Relaxed surfaces of Ba6Hf4O13 (P4/mmm)

Miller indices refer to the conventional cell with roughly a = 4.2 Å, c = 22.1 Å. A slab's termination, or an adsorbate's site, needn't be the most stable one. Unless it was free, the lattice is the bulk crystal's, which may come from another functional.

A (001) slab (6 Ba, 4 Hf and 13 O atoms), relaxed in r2SCAN with the first 14 atoms held:
23
Lattice="4.1854 0 0 0 4.1854 0 0 0 35.2367" pbc="T T F"
Hf 0 0 12.688
O 2.093 0 12.716
O 0 2.093 12.716
O 0 0 14.806
Ba 2.093 2.093 14.827
Hf 0 0 16.888
O 2.093 0 16.892
O 0 2.093 16.892
O 0 0 18.979
Ba 2.093 2.093 18.979
Hf 0 0 21.069
O 2.093 0 21.066
O 0 2.093 21.066
Ba 2.093 2.093 23.131
Ba 0 0 8.004
O 0 0 10.603
Ba 2.093 2.093 10.787
O 0 0 23.141
O 2.093 0 25.248
O 0 2.093 25.248
Hf 0 0 25.283
Ba 2.093 2.093 27.201
O 0 0 27.305

A (110) slab (24 Ba, 16 Hf and 52 O atoms), relaxed in r2SCAN:
92
Lattice="5.919 0 0 0 22.1575 0 0 0 27.638" pbc="T T F"
O 1.216 2.07 8.341
O 1.191 20.084 8.34
O 4.785 6.315 8.363
O 1.13 15.863 8.358
Ba 2.971 11.068 8.901
Ba 5.876 0.003 9.225
Ba 5.863 18.003 9.224
Ba 0.019 4.158 9.296
O 3.114 17.997 9.267
O 2.984 4.163 9.387
Ba 0.106 8.245 9.374
O 2.806 8.289 9.423
O 3.132 13.902 9.373
Ba 5.832 13.917 9.367
Hf 2.734 15.902 9.446
O 3.106 22.144 9.367
Hf 2.751 2.08 9.498
Hf 3.207 6.276 9.483
Hf 2.746 20.064 9.472
O 4.639 2.132 10.655
O 1.307 6.193 10.665
O 4.599 15.932 10.707
O 4.6 20.04 10.695
O 1.681 2.067 11.125
O 4.264 6.295 11.131
O 1.669 15.921 11.09
O 1.664 20.032 11.091
Hf 5.851 2.087 12.323
Hf 0.088 6.301 12.337
Ba 2.989 8.299 12.331
O 0.059 8.376 12.28
Ba 0.024 11.093 12.283
O 0.019 13.782 12.255
Ba 2.96 13.901 12.309
Hf 5.865 15.857 12.328
Hf 5.852 20.056 12.315
O 0.001 22.153 12.319
O 0.009 4.177 12.375
Ba 2.966 4.166 12.388
O 0.012 17.974 12.393
Ba 2.965 17.985 12.401
Ba 2.937 22.131 12.41
O 4.299 2.068 13.677
O 1.66 6.306 13.671
O 4.336 15.836 13.706
O 4.342 20.085 13.712
O 1.377 15.836 13.932
O 1.383 20.085 13.926
O 1.339 2.068 13.961
O 4.619 6.306 13.967
Ba 0.005 17.985 15.237
O 2.972 17.974 15.245
Ba 5.897 22.131 15.228
Hf 2.891 2.087 15.315
Ba 0.007 4.166 15.25
O 2.969 4.177 15.263
Hf 3.047 6.301 15.301
Ba 0.029 8.299 15.307
Ba 0.001 13.901 15.329
Hf 2.905 15.857 15.31
Hf 2.893 20.056 15.323
O 2.961 22.153 15.319
O 3.018 8.376 15.358
Ba 2.984 11.093 15.355
O 2.978 13.782 15.383
O 4.641 2.067 16.513
O 1.304 6.295 16.507
O 4.629 15.921 16.548
O 4.624 20.032 16.547
O 1.64 15.932 16.931
O 1.641 20.04 16.943
O 1.679 2.132 16.983
O 4.267 6.193 16.973
Hf 5.71 2.08 18.14
Hf 0.248 6.276 18.155
O 5.765 8.289 18.215
Hf 5.694 15.902 18.192
Hf 5.705 20.064 18.166
O 0.025 4.163 18.251
Ba 2.978 4.158 18.342
Ba 3.066 8.245 18.264
O 0.172 13.902 18.265
Ba 2.873 13.917 18.271
O 0.147 22.144 18.271
Ba 2.916 0.003 18.413
O 0.154 17.997 18.371
Ba 2.904 18.003 18.414
Ba 0.012 11.068 18.737
O 4.175 2.07 19.297
O 1.826 6.315 19.275
O 4.09 15.863 19.28
O 4.15 20.084 19.298

A (001) slab (12 Ba, 8 Hf and 26 O atoms), relaxed in r2SCAN:
46
Lattice="4.1854 0 0 0 8.3707 0 0 0 37.9575" pbc="T T F"
Ba 0 0 8.033
O 0 0 10.531
Ba 2.093 2.223 10.747
O 0 4.185 10.722
Ba 2.093 6.148 10.747
Hf 0 0 12.639
O 2.093 0 12.632
O 0 2.084 12.709
Hf 0 4.185 12.734
O 0 6.286 12.709
O 2.093 4.185 12.78
O 0 0 14.769
Ba 2.093 2.082 14.825
O 0 4.185 14.844
Ba 2.093 6.288 14.825
Hf 0 0 16.871
O 2.093 0 16.86
O 0 2.09 16.892
Hf 0 4.185 16.907
O 2.093 4.185 16.924
O 0 6.28 16.892
O 0 0 18.956
Ba 2.093 2.093 18.979
O 0 4.185 19.002
Ba 2.093 6.278 18.979
O 2.093 0 21.034
Hf 0 0 21.05
O 0 2.095 21.066
Hf 0 4.185 21.087
O 2.093 4.185 21.098
O 0 6.276 21.066
O 0 0 23.114
Ba 2.093 2.103 23.132
Ba 2.093 6.268 23.132
O 0 4.185 23.188
Hf 0 0 25.223
O 2.093 0 25.177
O 0 2.101 25.249
O 0 6.27 25.249
Hf 0 4.185 25.318
O 2.093 4.185 25.325
O 0 0 27.236
Ba 2.093 1.962 27.211
Ba 2.093 6.408 27.211
O 0 4.185 27.427
Ba 0 4.185 29.924

A (100) slab (18 Ba, 12 Hf and 39 O atoms), relaxed in r2SCAN with the first 23 atoms held:
69
Lattice="4.1854 0 0 0 22.1575 0 0 0 26.2634" pbc="T T F"
O 0 0 12.085
Hf 0 2.09 12.085
O 2.093 2.087 12.085
O 0 4.173 12.085
Hf 0 6.291 12.085
O 2.093 6.262 12.085
O 0 8.358 12.085
Ba 0 11.079 12.085
O 0 13.8 12.085
Hf 0 15.866 12.085
O 2.093 15.895 12.085
O 0 17.984 12.085
Hf 0 20.067 12.085
O 2.093 20.071 12.085
Ba 2.093 0 14.178
O 0 2.087 14.178
Ba 2.093 4.152 14.178
O 0 6.262 14.178
Ba 2.093 8.203 14.178
Ba 2.093 13.955 14.178
O 0 15.895 14.178
Ba 2.093 18.005 14.178
O 0 20.071 14.178
Ba 0 11.079 7.568
O 0 0 7.963
Hf 0 2.096 8.016
O 2.093 2.088 7.974
O 0 4.178 7.966
Hf 0 6.303 8.024
O 2.093 6.288 7.961
Hf 0 15.854 8.024
O 2.093 15.87 7.961
O 0 17.979 7.966
Hf 0 20.061 8.016
O 2.093 20.069 7.974
O 0 8.36 8.138
O 0 13.797 8.138
Ba 2.093 0 9.882
Ba 2.093 4.17 9.889
Ba 2.093 8.264 9.86
Ba 2.093 13.894 9.86
Ba 2.093 17.987 9.889
O 0 2.086 9.982
O 0 6.221 9.992
O 0 15.937 9.992
O 0 20.071 9.982
O 0 0 16.295
Hf 0 2.084 16.298
O 2.093 2.081 16.294
O 0 4.173 16.301
O 2.093 6.246 16.3
Hf 0 6.288 16.304
O 0 8.37 16.334
O 0 13.788 16.334
Hf 0 15.869 16.304
O 2.093 15.911 16.3
O 0 17.984 16.301
Hf 0 20.074 16.298
O 2.093 20.076 16.294
Ba 0 11.079 16.388
Ba 2.093 0 18.246
Ba 2.093 4.069 18.237
Ba 2.093 18.088 18.237
O 0 2.095 18.337
O 0 20.063 18.337
O 0 6.279 18.361
Ba 2.093 8.006 18.394
Ba 2.093 14.152 18.394
O 0 15.879 18.361

A (201) slab (30 Ba, 20 Hf and 65 O atoms), relaxed in r2SCAN with the first 43 atoms held:
115
Lattice="4.1854 0 0 0 44.5122 0 0 0 25.9612" pbc="T T F"
Ba 2.093 21.863 11.025
O 0 44.119 11.025
Hf 0 1.687 11.222
O 2.093 1.684 11.221
O 0 23.94 11.221
O 0 3.761 11.418
Ba 2.093 25.996 11.416
O 2.093 5.841 11.614
Hf 0 5.87 11.617
O 0 28.097 11.614
O 0 7.927 11.811
Ba 2.093 30.029 11.796
Ba 0 10.636 12.067
O 0 13.345 12.323
Ba 2.093 35.755 12.337
Hf 0 15.403 12.517
O 2.093 15.431 12.52
O 0 37.687 12.52
O 0 17.511 12.716
Ba 2.093 39.788 12.718
Hf 0 19.585 12.912
O 2.093 19.588 12.912
O 0 41.844 12.912
O 0 21.666 13.109
Ba 2.093 43.922 13.109
O 0 1.487 13.305
Hf 0 23.747 13.305
O 2.093 23.743 13.305
Ba 2.093 3.543 13.499
O 0 25.82 13.501
O 0 5.644 13.697
Hf 0 27.929 13.7
O 2.093 27.9 13.697
Ba 2.093 7.576 13.88
O 0 29.987 13.894
Ba 0 32.695 14.15
Ba 2.093 13.302 14.421
O 0 35.404 14.406
O 0 15.234 14.603
Hf 0 37.462 14.6
O 2.093 37.491 14.603
Ba 2.093 17.335 14.802
O 0 39.57 14.8
Ba 0 11.89 7.028
Ba 2.093 36.366 8.237
O 0 13.834 8.309
O 0 38.181 8.366
Hf 0 15.919 8.492
O 2.093 15.856 8.451
O 0 17.944 8.595
Ba 2.093 40.255 8.678
O 2.093 19.984 8.847
O 0 42.249 8.769
Hf 0 20.031 8.875
O 0 22.06 9.006
Ba 2.093 44.323 9.077
O 0 1.88 9.183
O 2.093 24.119 9.233
Hf 0 24.141 9.274
O 0 26.199 9.412
Ba 2.093 3.866 9.47
Ba 0 32.668 9.467
O 0 6.024 9.563
Ba 2.093 7.772 9.646
O 2.093 28.29 9.612
Hf 0 28.265 9.666
O 0 30.328 9.918
O 0 35.872 10.099
Ba 2.093 13.713 10.152
O 0 15.688 10.445
Hf 0 37.894 10.398
O 2.093 37.954 10.445
Ba 2.093 17.786 10.591
O 0 39.994 10.644
O 0 19.788 10.827
Hf 0 42.054 10.799
O 2.093 42.069 10.819
O 0 19.351 14.969
Hf 0 41.644 15.013
O 2.093 41.646 15.01
O 0 43.711 15.194
Ba 2.093 21.454 15.283
Hf 0 1.272 15.419
O 2.093 1.253 15.399
O 0 23.48 15.368
O 0 3.33 15.577
Ba 2.093 25.595 15.639
O 0 27.518 15.738
Hf 0 5.437 15.817
O 2.093 5.372 15.775
O 0 7.456 16.125
O 0 12.976 16.239
Ba 2.093 29.731 16.397
Hf 0 15.046 16.559
O 2.093 14.993 16.6
Ba 2.093 35.598 16.559
Ba 0 10.635 16.733
O 0 37.282 16.657
O 0 17.08 16.795
Ba 2.093 39.486 16.758
O 2.093 19.133 16.944
Hf 0 19.174 16.936
O 0 41.433 17.047
O 0 21.189 17.203
Ba 2.093 43.534 17.15
Hf 0 23.31 17.337
O 0 1.066 17.446
O 2.093 23.241 17.352
Ba 2.093 3.082 17.539
O 0 25.29 17.618
Hf 0 27.419 17.718
O 0 5.14 17.85
O 2.093 27.377 17.76
O 0 29.38 17.776
Ba 2.093 6.956 17.989

A (101) slab (18 Ba, 12 Hf and 39 O atoms), relaxed in r2SCAN with the first 28 atoms held:
69
Lattice="4.1854 0 0 0 22.5493 0 0 0 29.1555" pbc="T T F"
O 0 2.547 12.253
O 0 14.454 12.373
Hf 0 4.628 12.647
O 2.093 4.6 12.641
Ba 2.093 16.527 12.765
O 0 6.659 13.03
O 0 18.557 13.148
Ba 0 9.333 13.535
Ba 2.093 20.607 13.535
O 0 0.108 13.923
O 0 12.006 14.04
Ba 2.093 2.138 14.306
Hf 0 14.037 14.424
O 2.093 14.065 14.429
O 0 4.211 14.698
O 0 16.118 14.817
Ba 2.093 6.118 15.058
Hf 0 18.165 15.204
O 2.093 18.168 15.204
O 0 20.219 15.592
Hf 0 22.273 15.979
O 2.093 22.269 15.979
Ba 2.093 11.77 16.125
O 0 1.77 16.366
O 0 13.677 16.485
O 2.093 3.823 16.754
Hf 0 3.851 16.759
Ba 2.093 15.75 16.877
Ba 2.093 14.005 7.532
O 0 15.278 8.249
Ba 2.093 17.49 8.801
Ba 0 10.607 8.947
O 0 19.32 9.068
Ba 2.093 21.425 9.566
O 0 0.878 9.839
O 0 12.791 10
O 2.093 14.902 10.24
Ba 2.093 2.852 10.335
Hf 0 14.847 10.263
O 0 4.961 10.607
O 0 16.913 10.7
Ba 2.093 6.689 10.912
Hf 0 18.972 11.085
O 2.093 18.977 11.082
O 0 21.009 11.465
O 2.093 0.498 11.839
Hf 0 0.512 11.857
Ba 2.093 12.596 11.996
O 0 5.925 17.074
O 0 17.732 17.24
O 0 11.24 17.84
Ba 2.093 19.793 17.754
Ba 0 8.737 17.917
O 0 21.814 18.023
Hf 0 13.265 18.405
Ba 2.093 1.326 18.49
O 2.093 13.22 18.456
O 0 3.264 18.754
O 0 15.293 18.826
O 2.093 17.333 19.188
Hf 0 17.361 19.178
Ba 2.093 5.329 19.479
O 0 19.364 19.62
O 2.093 21.402 19.984
Hf 0 21.461 19.964
O 0 0.881 20.399
Hf 0 2.993 20.72
O 2.093 2.948 20.76
O 0 4.957 20.873

A (201) slab (30 Ba, 20 Hf and 65 O atoms), relaxed in r2SCAN with the first 47 atoms held:
115
Lattice="4.1854 0 0 0 44.5122 0 0 0 27.7742" pbc="T T F"
Ba 0 32.695 11.796
Ba 2.093 13.302 12.067
O 0 35.404 12.052
O 0 15.234 12.249
Hf 0 37.462 12.247
O 2.093 37.491 12.249
Ba 2.093 17.335 12.448
O 0 39.57 12.446
O 0 19.391 12.642
Hf 0 41.644 12.642
O 2.093 41.648 12.642
Ba 2.093 21.469 12.838
O 0 43.725 12.838
Hf 0 1.294 13.035
O 2.093 1.29 13.034
O 0 23.547 13.034
O 0 3.368 13.231
Ba 2.093 25.603 13.229
O 2.093 5.448 13.427
Hf 0 5.476 13.43
O 0 27.704 13.427
O 0 7.534 13.624
Ba 2.093 29.636 13.609
Ba 0 10.243 13.88
O 0 12.951 14.136
Ba 2.093 35.362 14.15
Hf 0 15.009 14.33
O 2.093 15.038 14.333
O 0 37.294 14.333
O 0 17.118 14.529
Ba 2.093 39.395 14.531
Hf 0 19.191 14.725
O 2.093 19.195 14.725
O 0 41.451 14.725
O 0 21.272 14.922
Ba 2.093 43.528 14.922
O 0 1.094 15.118
O 2.093 23.35 15.118
Hf 0 23.353 15.118
Ba 2.093 3.15 15.312
O 0 25.427 15.314
O 0 5.251 15.51
Hf 0 27.536 15.513
O 2.093 27.507 15.51
Ba 2.093 7.183 15.693
O 0 29.593 15.707
Ba 0 32.302 15.963
Ba 2.093 14.296 7.557
O 0 15.688 8.08
Ba 2.093 17.902 8.417
O 0 19.791 8.511
Ba 2.093 21.885 8.806
O 0 23.952 8.894
Ba 0 11.052 9.194
Ba 2.093 25.923 9.198
O 0 28.141 9.27
Ba 2.093 29.864 9.43
O 0 13.358 9.987
Ba 2.093 35.921 10.035
Hf 0 15.427 10.133
O 2.093 15.48 10.096
O 0 37.662 10.198
O 0 17.534 10.352
O 2.093 19.628 10.543
Ba 2.093 39.843 10.535
Hf 0 19.61 10.552
O 0 41.817 10.611
O 0 21.685 10.735
Hf 0 23.754 10.935
O 2.093 23.758 10.924
Ba 2.093 43.927 10.916
O 0 1.467 11.005
O 0 25.837 11.108
Ba 2.093 3.49 11.303
Hf 0 27.937 11.327
O 2.093 27.9 11.308
O 0 5.607 11.385
Ba 2.093 7.381 11.52
O 0 30.019 11.496
O 0 35.018 15.875
Hf 0 37.047 16.278
O 2.093 37.058 16.339
Ba 2.093 12.816 16.351
O 0 14.854 16.41
O 0 39.172 16.476
Ba 2.093 16.888 16.715
Hf 0 41.251 16.676
O 2.093 41.253 16.693
O 0 18.954 16.808
O 0 43.336 16.896
Hf 0 0.917 17.071
O 2.093 0.905 17.085
Ba 2.093 21.026 17.109
O 0 23.084 17.192
O 0 2.989 17.277
Hf 0 5.114 17.468
O 2.093 5.086 17.51
O 0 7.177 17.522
Ba 2.093 25.165 17.47
O 0 27.124 17.558
O 0 12.522 18.021
Ba 2.093 29.254 18.154
Ba 0 9.739 18.311
Hf 0 14.574 18.363
O 2.093 14.561 18.427
O 0 16.655 18.621
O 2.093 18.726 18.799
Hf 0 18.752 18.769
O 0 20.788 19.028
O 2.093 22.849 19.175
Hf 0 22.895 19.157
O 0 24.897 19.428
Hf 0 27.014 19.54
O 2.093 26.984 19.581
O 0 28.988 19.553
